Relaxed point defects in CsGaSi2Sb4Se12 (I-42d)

Each is one defect in a periodic cell, named by the atoms that it adds and removes. Nearby atoms may have rearranged, and its site needn't be the most stable one. Unless it was free, the lattice is the bulk crystal's, which may come from another functional.

One Sb vacancy (Cs4Ga4Sb15Se48Si8, charge -2, atomic moments summing to 0.6 μB), relaxed in r2SCAN+rVV10:
79
Lattice="0 0 -13.1502 14.2698 0 0 0 -14.2698 0" pbc="T T T"
Se 10.14 -9.329 -13.149
Se 4.197 -4.755 -13.062
Ga 14.07 -14.254 -13.044
Cs 7.121 -7.178 -13.015
Se 8.036 -12.247 -12.946
Se 6.414 -1.987 -12.749
Se 13.111 -12.224 -12.256
Se 0.995 -1.734 -11.868
Si 9.267 -10.816 -11.639
Sb 11.056 -7.5 -11.489
Sb 3.236 -6.678 -11.515
Si 5.298 -3.53 -11.491
Sb 3.134 -0.405 -11.508
Se 13.164 -8.829 -10.963
Se 1.168 -5.294 -11.018
Se 10.616 -12.134 -10.478
Se 8.059 -9.329 -10.329
Se 6.388 -5.095 -10.241
Cs 7.417 -14.164 -10.055
Se 4.186 -2.282 -9.953
Se 4.857 -11.357 -9.832
Ga 14.261 -7.011 -9.822
Se 9.47 -3.01 -9.721
Se 1.984 -13.487 -9.46
Se 12.444 -1.195 -9.527
Se 12.455 -5.824 -8.802
Se 1.757 -8.124 -8.606
Si 3.611 -12.435 -8.262
Sb 6.812 -10.431 -8.301
Sb 7.56 -3.894 -8.198
Si 10.809 -1.895 -8.219
Sb 0.491 -10.278 -8.14
Sb 13.719 -3.675 -8.143
Se 5.449 -8.336 -7.859
Se 8.881 -6.022 -7.694
Se 5.142 -13.659 -7.103
Se 9.219 -0.615 -7.137
Se 2.468 -11.265 -6.673
Cs 14.193 -14.24 -6.609
Ga 7.105 -7.176 -6.573
Se 11.291 -11.817 -6.515
Se 11.773 -3.067 -6.509
Se 2.883 -2.417 -6.517
Se 13.63 -9.144 -6.052
Se 0.643 -5.169 -6.092
Se 8.223 -8.92 -5.353
Se 5.942 -5.416 -5.428
Sb 3.88 -0.466 -5.055
Sb 10.34 -13.8 -5.047
Si 12.429 -10.705 -4.888
Sb 10.315 -7.554 -4.858
Si 1.758 -3.615 -4.919
Sb 3.844 -6.708 -4.78
Se 8.201 -12.521 -4.516
Se 5.967 -1.805 -4.489
Se 0.67 -1.992 -3.725
Se 13.441 -12.295 -3.61
Se 11.294 -9.477 -3.345
Se 2.978 -4.703 -3.322
Ga 7.104 -0.03 -3.327
Cs 0.039 -7.16 -3.19
Se 11.89 -4.214 -3.194
Se 2.312 -10.12 -3.115
Se 9.123 -6.461 -2.784
Se 5.095 -7.764 -2.732
Se 8.887 -1.202 -2.217
Se 5.354 -13.175 -2.128
Sb 6.668 -11.031 -1.661
Sb 13.814 -3.201 -1.67
Si 3.532 -9.011 -1.613
Si 10.693 -5.297 -1.603
Sb 7.525 -3.264 -1.615
Sb 0.206 -11.137 -1.421
Se 1.64 -13.217 -1.14
Se 12.389 -1.197 -1.095
Se 12.291 -6.33 -0.351
Se 1.997 -7.886 -0.329
Se 4.787 -10.119 -0.054
Se 9.454 -4.176 -0.059

One interstitial Se atom (Cs4Ga4Sb16Se49Si8, charge -2), loosely relaxed in r2SCAN+rVV10:
81
Lattice="0 0 -13.1502 14.2698 0 0 0 -14.2698 0" pbc="T T T"
Ga 14.255 -0.005 -13.127
Se 6.4 -2.034 -12.822
Se 7.828 -12.337 -12.672
Se 10.363 -9.706 -12.732
Se 13.094 -12.512 -11.957
Se 1.077 -1.85 -12.046
Sb 3.372 -6.795 -11.555
Si 5.388 -3.663 -11.604
Sb 11.038 -13.944 -11.463
Sb 3.204 -0.573 -11.457
Si 9 -10.853 -11.375
Se 13.644 -8.646 -11.37
Sb 11.23 -7.897 -10.903
Se 1.478 -5.213 -10.945
Se 6.595 -5.19 -10.412
Se 7.807 -9.26 -10.262
Se 4.189 -2.565 -10.017
Se 4.698 -11.383 -9.856
Ga 0.197 -6.919 -9.867
Cs 7.056 -0.156 -9.894
Se 9.98 -12.185 -9.806
Se 9.598 -3.014 -9.801
Se 1.997 -13.732 -9.454
Se 12.335 -0.771 -9.458
Se 12.642 -5.805 -8.75
Se 11.444 -8.893 -8.489
Se 1.559 -8.249 -8.455
Sb 13.924 -10.01 -8.443
Sb 6.554 -10.428 -8.272
Sb 7.649 -4.001 -8.327
Si 3.46 -12.447 -8.231
Sb 13.988 -3.71 -8.176
Si 10.757 -1.853 -8.22
Se 5.291 -8.261 -7.792
Se 8.939 -6.129 -7.813
Se 5.12 -13.588 -7.103
Se 9.161 -0.719 -7.053
Se 2.199 -11.368 -6.805
Ga 7.117 -7.2 -6.639
Se 11.987 -2.912 -6.638
Cs 14.216 -14.098 -6.54
Se 2.913 -2.26 -6.528
Se 11.253 -11.847 -6.412
Se 0.77 -5.064 -6.174
Se 13.743 -9.306 -5.837
Se 6.024 -5.378 -5.492
Se 8.184 -8.962 -5.419
Sb 3.864 -0.292 -5.053
Sb 10.302 -13.837 -4.969
Sb 10.342 -7.679 -4.936
Sb 3.911 -6.665 -4.884
Si 1.849 -3.491 -4.935
Si 12.384 -10.734 -4.762
Se 8.183 -12.502 -4.524
Se 5.885 -1.736 -4.443
Se 0.711 -1.948 -3.713
Se 13.398 -12.355 -3.497
Se 3.011 -4.69 -3.38
Ga 7.069 -14.256 -3.32
Se 11.173 -9.531 -3.253
Cs 14.215 -7.025 -3.252
Se 11.811 -4.037 -3.318
Se 2.358 -10.089 -3.218
Se 9.116 -6.327 -3.033
Se 5.149 -7.806 -2.853
Se 8.869 -1.091 -2.185
Se 5.34 -13.093 -2.11
Sb 13.739 -3.243 -1.751
Si 3.578 -8.957 -1.665
Si 10.73 -5.304 -1.739
Sb 7.571 -3.231 -1.711
Sb 0.427 -11.026 -1.639
Sb 6.738 -11.057 -1.541
Se 12.474 -1.101 -1.167
Se 1.776 -13.113 -1.084
Se 12.183 -6.378 -0.483
Se 2.033 -7.829 -0.431
Se 9.466 -4.159 -0.193
Se 4.797 -10.041 -0.067
Cs 7.514 -7.296 -0.057
Se 4.4 -4.982 -0.023

One interstitial Se atom (Cs4Ga4Sb16Se49Si8, charge -1, atomic moments summing to 0.6 μB), loosely relaxed in r2SCAN+rVV10:
81
Lattice="0 0 -13.1502 14.2698 0 0 0 -14.2698 0" pbc="T T T"
Ga 14.263 -0.006 -13.123
Se 10.268 -9.722 -12.85
Se 6.446 -1.961 -12.776
Se 7.837 -12.387 -12.638
Se 1.095 -1.842 -12.034
Se 13.131 -12.512 -11.933
Se 13.601 -8.726 -11.558
Sb 3.41 -6.718 -11.585
Si 5.393 -3.586 -11.586
Sb 11.072 -13.915 -11.419
Si 8.986 -10.854 -11.385
Sb 3.193 -0.518 -11.446
Sb 11.236 -7.804 -11.245
Se 1.413 -5.25 -10.98
Se 6.567 -5.144 -10.4
Se 7.815 -9.257 -10.259
Ga 0.19 -7.07 -10.037
Se 4.183 -2.503 -9.999
Se 10.047 -12.096 -9.795
Se 4.646 -11.347 -9.826
Se 9.563 -2.976 -9.802
Cs 7.049 -0.091 -9.806
Se 1.934 -13.703 -9.445
Se 12.367 -0.8 -9.433
Se 12.547 -6.091 -8.867
Se 1.607 -8.263 -8.556
Se 11.618 -8.559 -8.46
Sb 6.55 -10.421 -8.271
Sb 7.622 -3.968 -8.307
Si 3.391 -12.423 -8.23
Sb 14.097 -10.063 -8.215
Si 10.766 -1.869 -8.221
Sb 13.906 -3.873 -8.129
Se 5.319 -8.244 -7.788
Se 8.938 -6.088 -7.825
Se 5.023 -13.538 -7.049
Se 9.212 -0.681 -7.047
Se 2.117 -11.341 -6.775
Ga 7.148 -7.188 -6.633
Se 11.922 -3.035 -6.641
Cs 14.178 -14.156 -6.491
Se 2.854 -2.333 -6.547
Se 11.297 -11.743 -6.391
Se 0.711 -5.185 -6.15
Se 13.821 -9.219 -5.732
Se 6.036 -5.385 -5.479
Se 8.248 -8.945 -5.437
Sb 10.313 -13.756 -4.977
Sb 3.817 -0.38 -5.03
Sb 10.359 -7.609 -4.915
Sb 3.946 -6.722 -4.905
Si 1.811 -3.576 -4.949
Si 12.419 -10.669 -4.712
Se 8.154 -12.491 -4.57
Se 5.894 -1.767 -4.516
Se 0.682 -2.024 -3.722
Se 13.403 -12.318 -3.475
Se 3.006 -4.747 -3.408
Ga 7.075 -0.016 -3.381
Se 11.821 -4.09 -3.263
Se 2.388 -10.101 -3.206
Se 11.204 -9.453 -3.225
Cs 14.263 -7.015 -3.136
Se 9.058 -6.31 -3.017
Se 5.198 -7.851 -2.877
Se 8.886 -1.125 -2.264
Se 5.365 -13.155 -2.12
Si 3.638 -8.988 -1.664
Si 10.65 -5.295 -1.709
Sb 7.547 -3.212 -1.672
Sb 13.741 -3.232 -1.706
Sb 0.473 -11.026 -1.612
Sb 6.772 -11.124 -1.54
Se 12.478 -1.085 -1.177
Se 1.79 -13.14 -1.099
Se 12.12 -6.447 -0.491
Se 2.112 -7.834 -0.429
Se 4.838 -10.093 -0.07
Se 9.446 -4.139 -0.144
Cs 7.412 -7.273 -0.039
Se 4.371 -4.859 -0.028

One interstitial Cs atom (Cs5Ga4Sb16Se48Si8, charge +1), relaxed in r2SCAN+rVV10:
81
Lattice="0 0 -13.1502 14.2698 0 0 0 -14.2698 0" pbc="T T T"
Ga 0.02 -14.266 -13.146
Se 10.064 -9.55 -13.147
Cs 7.097 -7.122 -13.146
Se 4.181 -4.747 -13.102
Se 7.82 -12.321 -12.804
Se 6.423 -1.982 -12.724
Se 13.153 -12.497 -11.97
Se 1.105 -1.795 -11.979
Sb 11.037 -7.552 -11.717
Si 8.916 -10.753 -11.584
Sb 3.235 -6.684 -11.582
Sb 11.091 -13.903 -11.513
Si 5.308 -3.567 -11.518
Sb 3.208 -0.468 -11.457
Se 13.126 -8.893 -11.097
Se 1.131 -5.355 -11.061
Se 7.746 -9.192 -10.384
Se 6.45 -5.131 -10.307
Se 10.019 -11.983 -10.011
Ga 0 -7.125 -9.911
Se 4.172 -2.398 -9.933
Cs 7.117 -0.005 -9.886
Se 4.71 -11.317 -9.809
Se 9.504 -2.953 -9.796
Se 1.984 -13.599 -9.418
Se 12.28 -0.703 -9.429
Se 12.5 -5.93 -8.794
Se 1.763 -8.23 -8.697
Sb 6.62 -10.371 -8.296
Sb 7.547 -3.873 -8.283
Si 3.569 -12.485 -8.221
Cs 10.704 -8.965 -8.226
Sb 13.865 -3.872 -8.168
Si 10.707 -1.832 -8.222
Sb 0.517 -10.369 -8.147
Se 5.372 -8.232 -7.75
Se 8.905 -5.936 -7.658
Se 5.153 -13.594 -7.019
Se 9.134 -0.702 -7.015
Se 11.912 -2.953 -6.65
Cs 0.019 -14.268 -6.552
Se 2.43 -11.312 -6.637
Ga 7.135 -7.125 -6.537
Se 2.967 -2.396 -6.514
Se 11.386 -11.98 -6.434
Se 13.66 -9.191 -6.059
Se 0.694 -5.138 -6.148
Se 8.283 -8.896 -5.358
Se 6.004 -5.355 -5.389
Sb 3.927 -0.469 -4.984
Sb 10.317 -13.9 -4.928
Si 12.488 -10.75 -4.859
Sb 3.903 -6.688 -4.866
Si 1.83 -3.571 -4.934
Sb 10.366 -7.549 -4.734
Se 8.25 -12.497 -4.48
Se 6.029 -1.799 -4.465
Se 0.711 -1.987 -3.727
Se 13.582 -12.318 -3.636
Ga 7.115 -14.267 -3.302
Se 11.34 -9.543 -3.301
Cs 0.041 -7.12 -3.301
Se 2.956 -4.75 -3.349
Se 2.379 -10.106 -3.217
Se 11.877 -4.127 -3.242
Se 5.138 -7.836 -2.854
Se 9.108 -6.406 -2.789
Se 5.319 -13.159 -2.159
Se 8.905 -1.087 -2.115
Sb 13.827 -3.195 -1.705
Sb 0.482 -11.054 -1.647
Sb 6.655 -11.057 -1.645
Si 3.569 -8.968 -1.648
Si 10.702 -5.235 -1.649
Sb 7.58 -3.194 -1.592
Se 12.502 -1.087 -1.185
Se 1.818 -13.158 -1.136
Se 12.297 -6.408 -0.51
Se 2.002 -7.83 -0.445
Se 4.757 -10.105 -0.078
Se 9.528 -4.128 -0.055

One interstitial Ga atom (Cs4Ga5Sb16Se48Si8, charge +3), loosely relaxed in r2SCAN+rVV10:
81
Lattice="0 0 -13.1502 14.2698 0 0 0 -14.2698 0" pbc="T T T"
Se 10.043 -9.346 -13.118
Se 4.141 -4.714 -13.062
Se 6.396 -1.978 -12.66
Se 8.005 -12.26 -12.565
Se 13.144 -12.485 -12.12
Se 1.211 -1.813 -12.006
Sb 11.144 -14.057 -11.572
Sb 10.964 -7.407 -11.598
Sb 3.251 -6.706 -11.62
Si 9.027 -10.552 -11.489
Si 5.302 -3.582 -11.458
Se 13.227 -8.786 -11.385
Sb 3.309 -0.486 -11.379
Se 1.115 -5.415 -11.064
Ga 12.673 -10.902 -10.328
Se 6.428 -5.17 -10.282
Se 7.861 -9.089 -10.22
Se 10.406 -11.733 -9.941
Se 9.47 -2.959 -9.883
Se 4.162 -2.429 -9.852
Cs 7.017 -14.248 -9.757
Ga 0.098 -7.153 -9.824
Se 4.657 -11.28 -9.732
Se 12.376 -0.858 -9.564
Se 1.957 -13.666 -9.409
Se 1.803 -8.543 -8.908
Se 12.542 -6.221 -8.627
Sb 7.568 -3.914 -8.278
Si 10.709 -1.888 -8.321
Si 3.481 -12.481 -8.209
Sb 6.615 -10.321 -8.205
Sb 0.297 -10.396 -8.149
Sb 13.806 -4.035 -8.145
Se 5.329 -8.191 -7.757
Se 8.917 -6.001 -7.737
Se 9.208 -0.656 -7.133
Se 5.037 -13.438 -6.854
Se 2.104 -11.48 -6.657
Se 11.817 -3.077 -6.729
Ga 7.116 -7.084 -6.559
Se 11.314 -11.965 -6.504
Cs 14.182 -0.205 -6.535
Se 2.905 -2.354 -6.362
Se 13.4 -9.117 -6.248
Se 0.643 -5.124 -6.035
Se 8.195 -8.897 -5.394
Se 6.002 -5.293 -5.408
Sb 10.353 -13.91 -4.993
Si 12.403 -10.736 -4.944
Sb 10.305 -7.583 -4.895
Sb 3.921 -6.656 -4.871
Si 1.781 -3.565 -4.799
Sb 3.891 -0.45 -4.824
Se 8.296 -12.532 -4.466
Se 6.036 -1.755 -4.44
Se 13.658 -12.254 -3.804
Se 0.663 -1.987 -3.545
Se 11.288 -9.538 -3.382
Se 2.473 -10.08 -3.308
Cs 14.209 -7.168 -3.279
Se 2.921 -4.792 -3.27
Ga 7.207 -0.023 -3.25
Se 11.823 -4.039 -3.154
Se 5.218 -7.855 -2.911
Se 9.128 -6.461 -2.823
Se 8.952 -1.204 -2.085
Se 5.487 -13.213 -1.96
Sb 0.542 -11.001 -1.816
Si 3.659 -8.974 -1.696
Si 10.629 -5.248 -1.634
Sb 7.484 -3.215 -1.568
Sb 13.698 -3.18 -1.562
Sb 6.768 -11.093 -1.495
Se 1.939 -13.058 -1.21
Se 12.5 -0.888 -1.026
Se 2.063 -7.839 -0.513
Se 12.267 -6.288 -0.39
Se 4.774 -10.119 -0.07
Ga 0.296 -0.047 -0.102
Cs 7.034 -7.128 -0.003
Se 9.413 -4.214 -0.026

One interstitial Ga atom (Cs4Ga5Sb16Se48Si8, charge +1), relaxed in r2SCAN+rVV10:
81
Lattice="0 0 -13.1502 14.2698 0 0 0 -14.2698 0" pbc="T T T"
Se 10.045 -9.444 -13.113
Cs 7.077 -7.14 -13.132
Se 4.1 -4.739 -13.061
Se 7.822 -12.23 -12.665
Se 6.431 -2.021 -12.749
Se 1.158 -1.78 -11.974
Se 13.25 -12.488 -11.944
Sb 10.927 -7.445 -11.621
Sb 3.144 -6.687 -11.564
Sb 11.16 -13.833 -11.469
Si 8.98 -10.659 -11.517
Si 5.295 -3.572 -11.515
Sb 3.256 -0.44 -11.473
Se 0.962 -5.444 -11.107
Se 12.836 -8.965 -10.798
Se 6.425 -5.148 -10.311
Se 7.984 -9.082 -10.187
Se 10.115 -11.88 -9.941
Se 4.205 -2.359 -9.929
Cs 7.156 -0.026 -9.897
Se 4.831 -11.304 -9.796
Ga 14.2 -7.186 -9.821
Se 9.539 -2.98 -9.821
Se 2.046 -13.541 -9.442
Se 12.309 -0.733 -9.425
Se 1.772 -8.313 -8.78
Se 12.462 -6.041 -8.626
Ga 10.865 -9.428 -8.454
Sb 7.595 -3.926 -8.302
Si 3.634 -12.447 -8.229
Sb 0.521 -10.435 -8.171
Sb 6.716 -10.363 -8.21
Si 10.705 -1.845 -8.233
Sb 13.803 -3.932 -8.135
Se 8.922 -6.036 -7.785
Se 5.367 -8.275 -7.724
Se 9.127 -0.696 -7.052
Se 5.184 -13.592 -7.016
Se 2.448 -11.316 -6.639
Ga 7.155 -7.139 -6.583
Se 11.866 -2.965 -6.628
Cs 0.04 -0.037 -6.586
Se 11.343 -11.903 -6.545
Se 2.97 -2.389 -6.498
Se 13.566 -9.134 -6.226
Se 0.702 -5.142 -6.12
Se 8.34 -8.924 -5.47
Se 6.079 -5.367 -5.378
Sb 10.325 -13.841 -5.009
Si 12.467 -10.698 -4.965
Sb 3.94 -0.453 -4.985
Sb 10.394 -7.534 -4.881
Sb 3.952 -6.676 -4.885
Si 1.837 -3.569 -4.915
Se 8.245 -12.488 -4.486
Se 6.035 -1.788 -4.452
Se 13.607 -12.272 -3.787
Se 0.715 -1.996 -3.698
Se 11.347 -9.502 -3.394
Se 2.983 -4.761 -3.352
Se 2.406 -10.104 -3.251
Cs 0.014 -7.158 -3.318
Ga 7.15 -0.002 -3.291
Se 11.922 -4.174 -3.201
Se 5.159 -7.85 -2.865
Se 9.154 -6.468 -2.834
Se 5.392 -13.163 -2.086
Se 8.942 -1.117 -2.131
Sb 0.476 -11.067 -1.738
Si 3.579 -8.972 -1.663
Sb 13.839 -3.206 -1.662
Sb 6.694 -11.044 -1.584
Si 10.727 -5.318 -1.644
Sb 7.598 -3.223 -1.629
Se 1.803 -13.172 -1.232
Se 12.502 -1.096 -1.137
Se 1.994 -7.845 -0.472
Se 12.318 -6.429 -0.424
Se 4.749 -10.105 -0.074
Se 9.52 -4.191 -0.082
Ga 0.057 -0.002 -0.007

One interstitial Ga atom (Cs4Ga5Sb16Se48Si8, charge +2, atomic moments summing to 0.7 μB), relaxed in r2SCAN+rVV10:
81
Lattice="0 0 -13.1502 14.2698 0 0 0 -14.2698 0" pbc="T T T"
Cs 7.037 -7.087 -13.146
Se 4.091 -4.705 -13.029
Se 7.909 -12.258 -12.709
Se 6.365 -1.965 -12.696
Se 12.95 -12.445 -12.233
Se 1.118 -1.713 -11.891
Sb 11.018 -14.041 -11.585
Si 8.964 -10.609 -11.57
Sb 10.968 -7.469 -11.607
Sb 3.251 -6.721 -11.575
Si 5.265 -3.539 -11.463
Sb 3.248 -0.407 -11.355
Se 13.176 -8.846 -11.317
Se 1.105 -5.484 -10.968
Se 7.858 -9.106 -10.283
Se 6.399 -5.117 -10.275
Ga 12.663 -11.042 -10.112
Se 10.2 -11.861 -10.023
Cs 7.104 -14.243 -9.865
Se 9.503 -2.951 -9.877
Se 4.158 -2.357 -9.856
Ga 0.056 -7.264 -9.776
Se 4.758 -11.314 -9.713
Se 12.331 -0.744 -9.555
Se 2.019 -13.564 -9.315
Se 1.814 -8.57 -8.834
Se 12.515 -6.221 -8.618
Sb 7.582 -3.878 -8.283
Si 10.727 -1.852 -8.315
Sb 6.698 -10.312 -8.219
Sb 13.817 -4.049 -8.189
Si 3.642 -12.488 -8.118
Sb 0.496 -10.549 -7.969
Se 5.364 -8.203 -7.786
Se 8.92 -5.975 -7.757
Se 9.194 -0.667 -7.115
Se 5.202 -13.656 -6.948
Se 11.868 -3.027 -6.74
Ga 7.122 -7.069 -6.59
Se 11.325 -11.913 -6.518
Se 2.486 -11.429 -6.459
Cs 14.232 -0.125 -6.533
Se 2.93 -2.395 -6.423
Se 13.53 -9.131 -6.177
Se 0.653 -5.146 -6.077
Se 8.205 -8.871 -5.409
Se 5.989 -5.3 -5.427
Sb 10.36 -13.862 -5.017
Si 12.427 -10.706 -4.935
Sb 10.317 -7.569 -4.883
Sb 3.916 -6.672 -4.885
Si 1.792 -3.581 -4.854
Sb 3.954 -0.487 -4.905
Se 8.269 -12.531 -4.494
Se 6.054 -1.83 -4.393
Se 13.617 -12.257 -3.763
Se 0.672 -2 -3.621
Se 11.269 -9.534 -3.378
Se 2.432 -10.051 -3.264
Cs 14.213 -7.15 -3.272
Se 2.923 -4.797 -3.306
Ga 7.18 -0.022 -3.273
Se 11.836 -4.076 -3.176
Se 5.191 -7.834 -2.891
Se 9.114 -6.439 -2.834
Se 5.41 -13.171 -2.085
Se 8.928 -1.15 -2.066
Sb 0.498 -10.988 -1.78
Si 3.626 -8.944 -1.666
Sb 6.708 -11.052 -1.606
Si 10.636 -5.251 -1.636
Sb 7.502 -3.198 -1.576
Sb 13.74 -3.186 -1.615
Se 1.86 -13.052 -1.148
Se 12.497 -0.965 -1.101
Se 2.038 -7.817 -0.474
Se 12.25 -6.334 -0.412
Se 4.776 -10.104 -0.08
Ga 0.154 -14.256 -0.037
Se 10.034 -9.391 -0.004
Se 9.436 -4.186 -0.034

One interstitial Si atom (Cs4Ga4Sb16Se48Si9, charge +4), loosely relaxed in r2SCAN+rVV10:
81
Lattice="0 0 -13.1502 14.2698 0 0 0 -14.2698 0" pbc="T T T"
Se 9.985 -9.184 -13.145
Se 4.11 -4.675 -13.057
Se 9.45 -4.296 -13.133
Se 6.438 -2.009 -12.606
Se 8.101 -12.185 -12.538
Se 1.253 -1.819 -12.029
Se 13.25 -12.4 -11.943
Sb 11.266 -14.119 -11.658
Sb 3.248 -6.708 -11.662
Sb 10.927 -7.29 -11.609
Si 9.008 -10.398 -11.502
Se 13.178 -8.846 -11.418
Si 5.297 -3.603 -11.431
Sb 3.351 -0.486 -11.344
Se 1.079 -5.46 -11.108
Si 12.644 -10.827 -10.395
Se 7.74 -9.014 -10.257
Se 6.391 -5.208 -10.255
Se 10.505 -11.396 -9.87
Se 9.42 -2.973 -9.92
Ga 0.125 -7.182 -9.822
Se 4.162 -2.436 -9.825
Cs 7.021 -14.189 -9.74
Se 4.609 -11.283 -9.722
Se 12.413 -0.952 -9.633
Se 1.956 -13.713 -9.389
Se 1.799 -8.638 -8.979
Se 12.566 -6.292 -8.613
Si 10.692 -1.928 -8.377
Sb 7.538 -3.916 -8.276
Si 3.46 -12.498 -8.188
Sb 0.226 -10.424 -8.192
Sb 6.573 -10.29 -8.215
Sb 13.798 -4.069 -8.163
Se 5.276 -8.174 -7.742
Se 8.893 -5.999 -7.722
Se 9.229 -0.674 -7.169
Se 5.011 -13.391 -6.781
Se 11.791 -3.121 -6.784
Se 2.007 -11.521 -6.685
Ga 7.079 -7.068 -6.551
Se 11.325 -12.064 -6.522
Cs 14.15 -0.294 -6.544
Se 13.306 -9.132 -6.327
Se 2.91 -2.326 -6.273
Se 0.605 -5.09 -5.999
Se 8.15 -8.892 -5.385
Se 5.968 -5.269 -5.408
Sb 10.383 -13.996 -4.999
Si 12.389 -10.786 -4.986
Sb 10.288 -7.614 -4.936
Sb 3.885 -6.64 -4.893
Si 1.757 -3.551 -4.745
Sb 3.942 -0.449 -4.725
Se 8.361 -12.591 -4.413
Se 6.088 -1.774 -4.412
Se 13.674 -12.282 -3.844
Se 0.664 -1.946 -3.46
Se 2.463 -10.075 -3.352
Se 11.274 -9.587 -3.43
Cs 14.158 -7.221 -3.337
Se 2.871 -4.815 -3.236
Ga 7.264 -0.067 -3.191
Se 11.83 -3.996 -3.109
Se 5.216 -7.884 -2.986
Se 9.168 -6.486 -2.83
Se 9 -1.266 -2.021
Se 5.558 -13.273 -1.868
Sb 0.523 -10.979 -1.873
Si 3.672 -8.985 -1.74
Si 10.658 -5.282 -1.627
Sb 6.799 -11.111 -1.5
Sb 7.498 -3.253 -1.51
Sb 13.665 -3.142 -1.505
Se 2.007 -12.972 -1.218
Se 12.523 -0.708 -0.958
Se 2.072 -7.838 -0.567
Se 12.339 -6.281 -0.387
Ga 0.456 -0.065 -0.179
Se 4.782 -10.133 -0.11
Cs 6.946 -7.083 -0.062

One interstitial Si atom (Cs4Ga4Sb16Se48Si9, charge +3, atomic moments summing to 0.6 μB), loosely relaxed in r2SCAN+rVV10:
81
Lattice="0 0 -13.1502 14.2698 0 0 0 -14.2698 0" pbc="T T T"
Se 4.029 -4.674 -13.002
Se 8.022 -12.193 -12.676
Se 6.374 -2 -12.647
Se 13 -12.358 -12.187
Se 1.162 -1.714 -11.903
Sb 11.129 -14.127 -11.685
Si 8.965 -10.453 -11.586
Sb 10.914 -7.337 -11.635
Sb 3.224 -6.732 -11.6
Se 13.095 -8.889 -11.376
Si 5.251 -3.571 -11.427
Sb 3.304 -0.422 -11.312
Se 1.034 -5.554 -11.005
Si 12.617 -10.937 -10.333
Se 7.76 -9.023 -10.316
Se 6.373 -5.163 -10.253
Se 10.374 -11.567 -10.019
Cs 7.12 -14.198 -9.864
Se 9.46 -2.957 -9.92
Ga 0.063 -7.326 -9.758
Se 4.169 -2.373 -9.811
Se 4.733 -11.324 -9.688
Se 12.374 -0.828 -9.635
Se 2.025 -13.619 -9.298
Se 1.786 -8.742 -8.961
Se 12.537 -6.312 -8.571
Si 10.711 -1.876 -8.378
Sb 7.557 -3.882 -8.285
Sb 6.683 -10.283 -8.227
Sb 13.797 -4.092 -8.197
Si 3.624 -12.508 -8.091
Sb 0.393 -10.649 -8.048
Se 5.329 -8.196 -7.764
Se 8.899 -5.971 -7.737
Se 9.218 -0.657 -7.168
Se 5.206 -13.618 -6.893
Se 11.832 -3.064 -6.796
Ga 7.096 -7.06 -6.569
Se 11.324 -12.006 -6.524
Se 2.37 -11.483 -6.487
Cs 14.2 -0.211 -6.536
Se 13.469 -9.188 -6.264
Se 2.929 -2.356 -6.317
Se 0.612 -5.094 -6.024
Se 8.175 -8.868 -5.386
Se 5.962 -5.274 -5.43
Sb 10.38 -13.944 -5.018
Si 12.413 -10.76 -4.967
Sb 10.319 -7.606 -4.917
Sb 3.884 -6.651 -4.905
Si 1.768 -3.552 -4.778
Sb 4.005 -0.459 -4.816
Se 8.328 -12.582 -4.44
Se 6.099 -1.836 -4.344
Se 13.639 -12.282 -3.789
Se 0.689 -1.947 -3.501
Se 11.265 -9.581 -3.412
Se 2.443 -10.056 -3.309
Cs 14.164 -7.196 -3.326
Se 2.878 -4.819 -3.261
Ga 7.245 -0.056 -3.2
Se 11.848 -3.996 -3.124
Se 5.191 -7.859 -2.959
Se 9.167 -6.448 -2.847
Se 5.488 -13.231 -1.967
Se 8.973 -1.215 -1.991
Sb 0.504 -10.967 -1.831
Si 3.64 -8.952 -1.706
Sb 6.735 -11.068 -1.589
Si 10.661 -5.253 -1.633
Sb 7.495 -3.232 -1.529
Sb 13.707 -3.135 -1.528
Se 1.938 -12.98 -1.157
Se 12.503 -0.792 -0.997
Se 2.045 -7.814 -0.528
Se 12.316 -6.283 -0.397
Se 4.778 -10.108 -0.106
Cs 6.945 -7.033 -0.057
Ga 0.308 -14.227 -0.045
Se 9.969 -9.216 -0.044
Se 9.446 -4.255 0.001
